Computed properties of Cs2MnCdBr6 (P-6m2)

This crystal was derived from FrMnBr3 (P63/mmc; itself a constructed crystal) by replacing Fr by Cs, then making a 2 + 2 superlattice of Mn and Cd (0001) planes (on the ordered crystal's own axes).

Method
The geometry is from HSE06 (our DFT code, 420 eV cutoff) under symmetry constraints. Values from r2SCAN (our DFT code) follow a separate relaxation.

Computing times, on virtual CPUs of a shared AMD EPYC server
Method | k-points | One run
HSE06 (our DFT code) | 4×4×2 | 2.6 min on 12 CPUs
r2SCAN (our DFT code) | 4×4×2 | 2 min on 2 CPUs
r2SCAN+rVV10 (our DFT code) | 4×4×2 | 2.6 min on 6 CPUs
DD-r2SCANH (our DFT code) | 2×2×1 | 2.3 min on 2 CPUs
PBEsol+DMFT (w2dynamics) | 6×6×2 | not given
One run is the wall time to compute the 20-atom cell from scratch, at fixed geometry with those k-points, plus any analysis of its bands, orbitals and charges, which differs between methods. One run of DD-r2SCANH (our DFT code) leaves out the run for its permittivity. DMFT's k-points and times are for primitive cells, which can have fewer atoms, and one run covers its bands and all the iterations of its loop.

The formation energy's elemental references include the Br2 molecule and antiferromagnetic fcc Mn. Bulk Cs2MnCdBr6 (2 + 2 superlattice) was computed with parallel spins. At its relaxed geometry under PBEsol, one antiparallel start ends about 30 meV per magnetic atom lower, so the moment, gap and stability given are not the ground state's.

Properties
Property | Method and value
Band gap (eV) | HSE06 gives 3.86, r2SCAN gives 2.81
Formation energy (eV/atom) | HSE06 gives −1.566, r2SCAN gives −1.674
Spin moment per atom (μB) | HSE06 gives 0.50, r2SCAN gives 0.50
Volume per atom (Å³) | HSE06 gives 35.57, r2SCAN gives 34.32

LDA+SOC in the program VASP disagrees on the band gap, giving 1.29 eV. The hybrid DD-r2SCANH in our DFT code disagrees on the band gap, giving 5.37 eV. Dynamical mean-field theory (PBEsol+DMFT in w2dynamics; U = 6.8 eV and J = 0.76 eV on Mn d; a static U of 3 eV on Br p) describes the paramagnet at 600 K. Such results depend on U and J, and a gap is typically 0.6 eV off. The paramagnet is an insulator, whose states are 29% Mn d just below the gap and 0% just above. It has a gap of about 3.3 eV and unscreened d moments of up to 4.9 μB.

Stability
At 0 K, PBEsol in our DFT code finds no imaginary vibration at the zone centre, though the machine-learned potential PET-OMat-S finds almost no stiffness against one strain.

Structure
Hexagonal, P-6m2 (No. 187), with a = 7.812 Å, c = 13.458 Å
Cd 2g (0, 0, 0.1269)
Mn 2g (0, 0, 0.3764)
Br 3j (0.1627, 0.3255, 0), 3k (0.1578, 0.3156, 1/2), 6n (0.3209, 0.1604, 0.2565)
Cs 1e (2/3, 1/3, 0), 1f (2/3, 1/3, 1/2), 2h (1/3, 2/3, 0.2580)